Relaxed crystal structures

Zn2OSe (I-42d), relaxed in r2SCANh:
{"group": "I-42d", "cell": {"a": 5.089, "c": 10.096}, "sites": [["Zn", "8d", 0.1758, 0.25, 0.125], ["O", "4a", 0, 0, 0], ["Se", "4b", 0, 0, 0.5]]}

Zn31SnO16Se16 (C2), relaxed in r2SCANh:
{"group": "C2", "cell": {"a": 22.599, "b": 10.203, "c": 10.256, "beta": 116.15}, "sites": [["Zn", "2a", 0, 0, 0], ["Zn", "2a", 0, 0.4942, 0], ["Zn", "2b", 0, 0.4986, 0.5], ["Zn", "4c", 0.0018, 0.3262, 0.7537], ["Zn", "4c", 0.0042, 0.8167, 0.7621], ["Zn", "4c", 0.1236, 0.035, 0.3368], ["Zn", "4c", 0.1238, 0.5351, 0.3365], ["Zn", "4c", 0.1246, 0.7843, 0.1659], ["Zn", "4c", 0.1257, 0.2852, 0.1642], ["Zn", "4c", 0.1265, 0.2859, 0.6664], ["Zn", "4c", 0.1266, 0.533, 0.8413], ["Zn", "4c", 0.1279, 0.7818, 0.6677], ["Zn", "4c", 0.1322, 0.0358, 0.8589], ["Zn", "4c", 0.2491, 0.5718, 0.7433], ["Zn", "4c", 0.2488, 0.7478, 0.999], ["Zn", "4c", 0.2498, 0.0725, 0.748], ["Zn", "4c", 0.2499, 0.7489, 0.4994], ["Sn", "2b", 0, 0.9708, 0.5], ["O", "4c", 0.061, 0.9108, 0.1865], ["O", "4c", 0.0624, 0.4103, 0.1871], ["O", "4c", 0.0636, 0.4123, 0.6888], ["O", "4c", 0.0763, 0.9011, 0.7285], ["O", "4c", 0.1872, 0.161, 0.3146], ["O", "4c", 0.1876, 0.6601, 0.3146], ["O", "4c", 0.1886, 0.1614, 0.8146], ["O", "4c", 0.1889, 0.6571, 0.8142], ["Se", "4c", 0.0618, 0.6627, 0.4357], ["Se", "4c", 0.0633, 0.163, 0.9398], ["Se", "4c", 0.0626, 0.1695, 0.4362], ["Se", "4c", 0.0646, 0.6552, 0.9445], ["Se", "4c", 0.186, 0.4111, 0.5583], ["Se", "4c", 0.1864, 0.9117, 0.5607], ["Se", "4c", 0.1894, 0.4098, 0.0657], ["Se", "4c", 0.1908, 0.908, 0.0767]]}

PbZn31O16Se16 (C2), relaxed in r2SCANh:
{"group": "C2", "cell": {"a": 22.576, "b": 10.224, "c": 10.271, "beta": 116.1}, "sites": [["Pb", "2a", 0, 0, 0], ["Zn", "2a", 0, 0.5266, 0], ["Zn", "2b", 0, 0.0288, 0.5], ["Zn", "2b", 0, 0.5207, 0.5], ["Zn", "4c", 0.0023, 0.3548, 0.2546], ["Zn", "4c", 0.0053, 0.8415, 0.2678], ["Zn", "4c", 0.1234, 0.0628, 0.8358], ["Zn", "4c", 0.1237, 0.5633, 0.8366], ["Zn", "4c", 0.1249, 0.8117, 0.6668], ["Zn", "4c", 0.1255, 0.313, 0.6645], ["Zn", "4c", 0.127, 0.3142, 0.166], ["Zn", "4c", 0.1273, 0.5593, 0.3427], ["Zn", "4c", 0.1287, 0.8067, 0.17], ["Zn", "4c", 0.1323, 0.0612, 0.3591], ["Zn", "4c", 0.2495, 0.0997, 0.2468], ["Zn", "4c", 0.2491, 0.7743, 0.5002], ["Zn", "4c", 0.25, 0.2773, 0.9999], ["Zn", "4c", 0.2497, 0.5993, 0.2439], ["O", "4c", 0.0608, 0.9382, 0.6858], ["O", "4c", 0.0625, 0.4386, 0.6871], ["O", "4c", 0.064, 0.4405, 0.1889], ["O", "4c", 0.0779, 0.9216, 0.2353], ["O", "4c", 0.1873, 0.1892, 0.8143], ["O", "4c", 0.1881, 0.1882, 0.3137], ["O", "4c", 0.188, 0.6879, 0.8155], ["O", "4c", 0.1897, 0.683, 0.3159], ["Se", "4c", 0.0613, 0.6918, 0.935], ["Se", "4c", 0.0637, 0.1907, 0.4397], ["Se", "4c", 0.0643, 0.2025, 0.9338], ["Se", "4c", 0.0655, 0.6803, 0.4475], ["Se", "4c", 0.1854, 0.9393, 0.0603], ["Se", "4c", 0.1866, 0.4408, 0.0583], ["Se", "4c", 0.19, 0.4366, 0.567], ["Se", "4c", 0.1911, 0.9347, 0.5776]]}

Zn32O15Se16S (I-4), relaxed in r2SCANh:
{"group": "I-4", "cell": {"a": 10.26, "c": 20.233}, "sites": [["Zn", "8g", 0.0848, 0.1239, 0.0629], ["Zn", "8g", 0.0863, 0.6251, 0.0621], ["Zn", "8g", 0.089, 0.6238, 0.5634], ["Zn", "8g", 0.1037, 0.141, 0.5702], ["Zn", "8g", 0.1218, 0.3367, 0.1887], ["Zn", "8g", 0.125, 0.8378, 0.1881], ["Zn", "8g", 0.1246, 0.8386, 0.6868], ["Zn", "8g", 0.1281, 0.3419, 0.6897], ["O", "2a", 0, 0, 0], ["O", "4f", 0, 0.5, 0.5009], ["O", "8g", 0.0009, 0.2567, 0.6279], ["O", "8g", 0.0008, 0.7508, 0.1254], ["O", "8g", 0.2486, 0.2496, 0.2506], ["Se", "2c", 0, 0.5, 0.25], ["Se", "2d", 0, 0.5, 0.75], ["Se", "4e", 0, 0, 0.251], ["Se", "8g", 0.0003, 0.2562, 0.3731], ["Se", "8g", 0.0001, 0.7522, 0.8744], ["Se", "8g", 0.2439, 0.2453, 0.9993], ["S", "2b", 0, 0, 0.5]]}

HgZn31O16Se16 (C2), relaxed in r2SCANh:
{"group": "C2", "cell": {"a": 22.643, "b": 10.207, "c": 10.227, "beta": 116.54}, "sites": [["Hg", "2a", 0, 0, 0], ["Zn", "2a", 0, 0.4945, 0], ["Zn", "2b", 0, 0.4931, 0.5], ["Zn", "2b", 0, 0.9956, 0.5], ["Zn", "4c", 0.0014, 0.322, 0.2538], ["Zn", "4c", 0.0017, 0.8157, 0.2558], ["Zn", "4c", 0.1244, 0.532, 0.8373], ["Zn", "4c", 0.1251, 0.2819, 0.6627], ["Zn", "4c", 0.1248, 0.78, 0.6634], ["Zn", "4c", 0.1256, 0.0294, 0.8351], ["Zn", "4c", 0.1259, 0.5305, 0.3404], ["Zn", "4c", 0.127, 0.2841, 0.166], ["Zn", "4c", 0.1266, 0.7777, 0.1646], ["Zn", "4c", 0.1285, 0.03, 0.3474], ["Zn", "4c", 0.2497, 0.0684, 0.2483], ["Zn", "4c", 0.2499, 0.569, 0.2485], ["Zn", "4c", 0.2496, 0.7437, 0.5], ["Zn", "4c", 0.2499, 0.745, 0.0004], ["O", "4c", 0.0619, 0.9062, 0.6864], ["O", "4c", 0.0626, 0.4075, 0.6867], ["O", "4c", 0.0632, 0.4075, 0.1883], ["O", "4c", 0.0705, 0.8962, 0.2116], ["O", "4c", 0.1878, 0.1565, 0.313], ["O", "4c", 0.1877, 0.1575, 0.8124], ["O", "4c", 0.1885, 0.6541, 0.3145], ["O", "4c", 0.1878, 0.6564, 0.8139], ["Se", "4c", 0.0619, 0.658, 0.9366], ["Se", "4c", 0.063, 0.1573, 0.4381], ["Se", "4c", 0.0634, 0.6534, 0.441], ["Se", "4c", 0.0673, 0.1684, 0.934], ["Se", "4c", 0.1866, 0.9069, 0.0614], ["Se", "4c", 0.1878, 0.4089, 0.0611], ["Se", "4c", 0.1886, 0.4059, 0.5643], ["Se", "4c", 0.1891, 0.9047, 0.5694]]}

Zn32O16TeSe15 (I-4), relaxed in r2SCANh:
{"group": "I-4", "cell": {"a": 10.229, "c": 20.173}, "sites": [["Zn", "8g", 0.0858, 0.1257, 0.5622], ["Zn", "8g", 0.0882, 0.6251, 0.0626], ["Zn", "8g", 0.0884, 0.6247, 0.562], ["Zn", "8g", 0.089, 0.1237, 0.0617], ["Zn", "8g", 0.1226, 0.3393, 0.6871], ["Zn", "8g", 0.1249, 0.8377, 0.1876], ["Zn", "8g", 0.1251, 0.8379, 0.6876], ["Zn", "8g", 0.1314, 0.3294, 0.184], ["O", "2a", 0, 0, 0], ["O", "2b", 0, 0, 0.5], ["O", "4f", 0, 0.5, 0.0003], ["O", "8g", 0, 0.2472, 0.1235], ["O", "8g", 0.0011, 0.7494, 0.6248], ["O", "8g", 0.2472, 0.2525, 0.7499], ["Te", "2c", 0, 0.5, 0.25], ["Se", "2d", 0, 0.5, 0.75], ["Se", "4e", 0, 0, 0.2499], ["Se", "8g", 0.0002, 0.2503, 0.875], ["Se", "8g", 0.0006, 0.7524, 0.3761], ["Se", "8g", 0.2493, 0.25, 0.5001]]}

CdZn31O16Se16 (C2), relaxed in r2SCANh:
{"group": "C2", "cell": {"a": 22.625, "b": 10.197, "c": 10.227, "beta": 116.54}, "sites": [["Cd", "2a", 0, 0, 0], ["Zn", "2a", 0, 0.5072, 0], ["Zn", "2b", 0, 0.0085, 0.5], ["Zn", "2b", 0, 0.5047, 0.5], ["Zn", "4c", 0.001, 0.3335, 0.2522], ["Zn", "4c", 0.0021, 0.8271, 0.2585], ["Zn", "4c", 0.1245, 0.5446, 0.8377], ["Zn", "4c", 0.1249, 0.0431, 0.836], ["Zn", "4c", 0.1252, 0.2943, 0.6633], ["Zn", "4c", 0.1251, 0.793, 0.6638], ["Zn", "4c", 0.126, 0.2949, 0.1633], ["Zn", "4c", 0.126, 0.5419, 0.3401], ["Zn", "4c", 0.127, 0.7902, 0.1659], ["Zn", "4c", 0.1279, 0.0427, 0.3464], ["Zn", "4c", 0.2497, 0.0808, 0.2483], ["Zn", "4c", 0.2499, 0.081, 0.7516], ["Zn", "4c", 0.2499, 0.2575, 0.9996], ["Zn", "4c", 0.2499, 0.7558, 0.5007], ["O", "4c", 0.0619, 0.9188, 0.6861], ["O", "4c", 0.0631, 0.4199, 0.1878], ["O", "4c", 0.0626, 0.4198, 0.6873], ["O", "4c", 0.0691, 0.91, 0.2081], ["O", "4c", 0.1875, 0.1688, 0.3124], ["O", "4c", 0.1876, 0.1697, 0.8127], ["O", "4c", 0.1878, 0.669, 0.8139], ["O", "4c", 0.1886, 0.6664, 0.3147], ["Se", "4c", 0.0618, 0.6714, 0.9367], ["Se", "4c", 0.0631, 0.1701, 0.4384], ["Se", "4c", 0.0638, 0.6651, 0.4418], ["Se", "4c", 0.0649, 0.1768, 0.9342], ["Se", "4c", 0.1875, 0.4211, 0.0612], ["Se", "4c", 0.1866, 0.9193, 0.0614], ["Se", "4c", 0.1887, 0.4182, 0.5646], ["Se", "4c", 0.1889, 0.9172, 0.5682]]}

CaZn31O16Se16 (C2), relaxed in r2SCANh:
{"group": "C2", "cell": {"a": 22.565, "b": 10.179, "c": 10.279, "beta": 116.33}, "sites": [["Ca", "2a", 0, 0, 0], ["Zn", "2a", 0, 0.546, 0], ["Zn", "2b", 0, 0.0489, 0.5], ["Zn", "2b", 0, 0.5377, 0.5], ["Zn", "4c", 0.0007, 0.3705, 0.2506], ["Zn", "4c", 0.0052, 0.8602, 0.2721], ["Zn", "4c", 0.1228, 0.0827, 0.8366], ["Zn", "4c", 0.1242, 0.3288, 0.1586], ["Zn", "4c", 0.124, 0.5832, 0.8378], ["Zn", "4c", 0.1255, 0.8309, 0.6657], ["Zn", "4c", 0.1256, 0.3318, 0.6655], ["Zn", "4c", 0.1271, 0.5751, 0.3414], ["Zn", "4c", 0.1289, 0.0792, 0.351], ["Zn", "4c", 0.13, 0.8253, 0.1734], ["Zn", "4c", 0.2495, 0.1165, 0.7538], ["Zn", "4c", 0.2492, 0.1183, 0.2467], ["Zn", "4c", 0.2494, 0.2911, 0.4973], ["Zn", "4c", 0.2495, 0.2955, 0.9994], ["O", "4c", 0.0611, 0.9563, 0.6844], ["O", "4c", 0.0631, 0.4582, 0.1869], ["O", "4c", 0.0627, 0.4577, 0.6888], ["O", "4c", 0.0727, 0.9417, 0.2211], ["O", "4c", 0.1868, 0.2057, 0.3111], ["O", "4c", 0.1873, 0.2067, 0.8142], ["O", "4c", 0.1881, 0.7069, 0.8152], ["O", "4c", 0.1899, 0.7006, 0.3172], ["Se", "4c", 0.0608, 0.2114, 0.9327], ["Se", "4c", 0.0611, 0.7141, 0.9363], ["Se", "4c", 0.0638, 0.2098, 0.4402], ["Se", "4c", 0.0658, 0.6974, 0.4473], ["Se", "4c", 0.1861, 0.4589, 0.0594], ["Se", "4c", 0.1858, 0.9569, 0.0608], ["Se", "4c", 0.1899, 0.4546, 0.5672], ["Se", "4c", 0.1899, 0.9533, 0.5715]]}

MgZn31O16Se16 (C2), relaxed in r2SCANh:
{"group": "C2", "cell": {"a": 22.6, "b": 10.185, "c": 10.202, "beta": 116.72}, "sites": [["Mg", "2a", 0, 0, 0], ["Zn", "2a", 0, 0.5154, 0], ["Zn", "2b", 0, 0.0163, 0.5], ["Zn", "2b", 0, 0.5138, 0.5], ["Zn", "4c", 0, 0.3399, 0.25], ["Zn", "4c", 0.0012, 0.8368, 0.2558], ["Zn", "4c", 0.1244, 0.0529, 0.8375], ["Zn", "4c", 0.1251, 0.0513, 0.3389], ["Zn", "4c", 0.1246, 0.3014, 0.1604], ["Zn", "4c", 0.1251, 0.3024, 0.6629], ["Zn", "4c", 0.125, 0.5526, 0.8381], ["Zn", "4c", 0.1253, 0.8024, 0.6631], ["Zn", "4c", 0.1255, 0.5504, 0.3385], ["Zn", "4c", 0.1261, 0.8006, 0.165], ["Zn", "4c", 0.2497, 0.0892, 0.2491], ["Zn", "4c", 0.2497, 0.0891, 0.7501], ["Zn", "4c", 0.2496, 0.2641, 0.4989], ["Zn", "4c", 0.2498, 0.2653, 0.9997], ["O", "4c", 0.0623, 0.9271, 0.6867], ["O", "4c", 0.0626, 0.4275, 0.1872], ["O", "4c", 0.0626, 0.4278, 0.6877], ["O", "4c", 0.0634, 0.9244, 0.1911], ["O", "4c", 0.1871, 0.1768, 0.3117], ["O", "4c", 0.1874, 0.1773, 0.8127], ["O", "4c", 0.188, 0.676, 0.3138], ["O", "4c", 0.1878, 0.6773, 0.8131], ["Se", "4c", 0.0619, 0.1783, 0.9357], ["Se", "4c", 0.0623, 0.6787, 0.9373], ["Se", "4c", 0.0628, 0.1779, 0.438], ["Se", "4c", 0.0634, 0.6751, 0.4399], ["Se", "4c", 0.1875, 0.428, 0.0624], ["Se", "4c", 0.1871, 0.9271, 0.062], ["Se", "4c", 0.188, 0.4267, 0.5636], ["Se", "4c", 0.1878, 0.9266, 0.5633]]}
